Relaxed surfaces of IrKSe2 (R-3m)

Miller indices refer to the conventional cell with roughly a = 3.9 Å, c = 21.0 Å. A slab's termination, or an adsorbate's site, needn't be the most stable one. Unless it was free, the lattice is the bulk crystal's, which may come from another functional.

A (0001) slab (4 Ir, 4 K and 8 Se atoms), relaxed in r2SCAN+rVV10:
16
Lattice="3.8619 0 0 0 6.689 0 0 0 29.4802" pbc="T T F"
K 0 6.678 8.132
Se 0 2.29 10.034
Se 1.931 5.514 10.1
Ir 1.931 1.119 11.219
Ir 0 4.453 11.3
Se 0 0.032 12.442
Se 1.931 3.311 12.463
K 1.931 5.575 14.689
K 0 2.229 14.792
Se 1.931 1.083 17.039
Se 0 4.493 17.017
Ir 1.931 3.351 18.18
Ir 0 6.685 18.261
Se 0 2.29 19.38
Se 1.931 5.514 19.447
K 1.931 1.126 21.349

A (0001) slab (2 Ir, 2 K and 4 Se atoms), relaxed in r2SCAN+rVV10 with the first 3 atoms held:
8
Lattice="3.8619 0 0 -1.9309 3.3445 0 0 0 27.1916" pbc="T T F"
K 0 0 12.452
Se 0 2.23 14.74
Ir 1.931 1.115 15.932
Se 0 0 7.847
Ir 0 2.23 9.016
Se 1.931 1.115 10.231
Se 0 0 17.119
K 0 2.23 19.332

A (10-14) slab (6 Ir, 6 K and 12 Se atoms), relaxed in r2SCAN+rVV10:
24
Lattice="3.8619 0 0 0 8.2661 0 0 0 30.2322" pbc="T T F"
K 1.931 2.199 7.763
Se 0 4.817 7.771
Ir 1.931 6.317 8.268
Se 0 7.934 8.405
Se 1.931 6.626 10.65
K 0 4.037 10.829
Ir 0 8.184 10.948
Se 1.931 1.54 11.174
Se 0 0.192 13.451
Ir 1.931 1.797 13.711
K 1.931 5.916 13.706
Se 0 3.4 13.996
Se 1.931 2.013 16.236
Ir 0 3.616 16.521
K 0 7.763 16.526
Se 1.931 5.221 16.781
Se 0 3.873 19.059
Ir 1.931 5.495 19.284
K 1.931 1.376 19.403
Se 0 7.053 19.583
Se 1.931 5.744 21.827
Ir 0 7.362 21.964
Se 1.931 0.596 22.461
K 0 3.214 22.469

A (1 0 -1 10) slab (7 Ir, 7 K and 14 Se atoms), relaxed in r2SCAN+rVV10:
28
Lattice="3.8619 0 0 0 13.1426 0 0 0 27.0277" pbc="T T F"
K 0 10.992 7.209
Se 0 7.972 7.853
Ir 1.931 6.451 8.414
Se 0 4.872 8.566
Se 1.931 10.884 9.634
K 1.931 2.573 9.807
Ir 0 9.279 10.068
Se 1.931 7.741 10.437
Se 0 0.513 11.327
K 0 5.461 11.672
Ir 1.931 12.114 11.819
Se 0 10.545 12.261
Se 1.931 3.341 13.035
Ir 0 1.795 13.514
K 1.931 8.366 13.514
Se 1.931 0.248 13.993
Se 0 6.186 14.767
Ir 1.931 4.618 15.209
K 0 11.271 15.356
Se 0 3.077 15.701
Se 1.931 8.991 16.59
Ir 0 7.453 16.96
K 1.931 1.017 17.221
Se 1.931 5.848 17.394
Se 0 11.86 18.462
Ir 1.931 10.28 18.613
Se 0 8.76 19.174
K 0 5.74 19.819

A (10-17) slab (14 Ir, 14 K and 28 Se atoms), relaxed in r2SCAN+rVV10:
56
Lattice="7.7237 0 0 -1.9309 10.4567 0 0 0 31.1429" pbc="T T F"
K 0.001 6.435 7.707
Se 1.986 4.462 8.821
Se 5.737 4.464 8.819
Se 1.913 1.292 9.044
Se 5.811 1.306 9.043
Ir -0.001 2.91 9.107
Ir 3.862 2.854 9.156
K 1.965 9.41 9.934
K 5.759 9.38 9.946
Se 3.858 7.046 10.965
Se 0.004 7.056 10.951
Ir 1.934 5.418 11.185
Ir 5.789 5.421 11.181
Se -0.001 3.848 11.312
Se 3.862 3.848 11.342
K 1.929 1.442 12.209
K 5.794 1.45 12.209
Se 1.935 9.578 13.188
Se 5.789 9.578 13.189
Ir 0 7.968 13.343
Ir 3.862 7.954 13.345
Se 1.927 6.346 13.525
Se 5.796 6.346 13.519
K 0 3.968 14.463
K 3.862 3.976 14.483
Se 1.931 1.623 15.431
Se 5.793 1.621 15.42
Ir 0 0 15.572
Ir 3.862 0 15.571
Se 0 8.834 15.712
Se 3.862 8.836 15.723
K 1.931 6.488 16.68
K 5.792 6.481 16.66
Se 0.004 4.111 17.618
Se 3.858 4.111 17.624
Ir 1.931 2.489 17.8
Ir 5.793 2.503 17.798
Se -0.004 0.879 17.955
Se 3.866 0.878 17.954
K 0.001 9.015 18.934
K 3.861 9.006 18.934
Se 1.932 6.609 19.831
Se 5.793 6.608 19.8
Ir -0.003 5.039 19.957
Ir 3.865 5.036 19.962
Se 1.927 3.4 20.192
Se 5.797 3.41 20.178
K -0.034 1.046 21.208
K 3.896 1.077 21.197
Ir 1.932 7.546 22.036
Ir 5.793 7.603 21.987
Se 0.017 9.164 22.099
Se 3.844 9.15 22.1
Se -0.055 5.994 22.322
Se 3.918 5.993 22.324
K 1.93 4.022 23.436
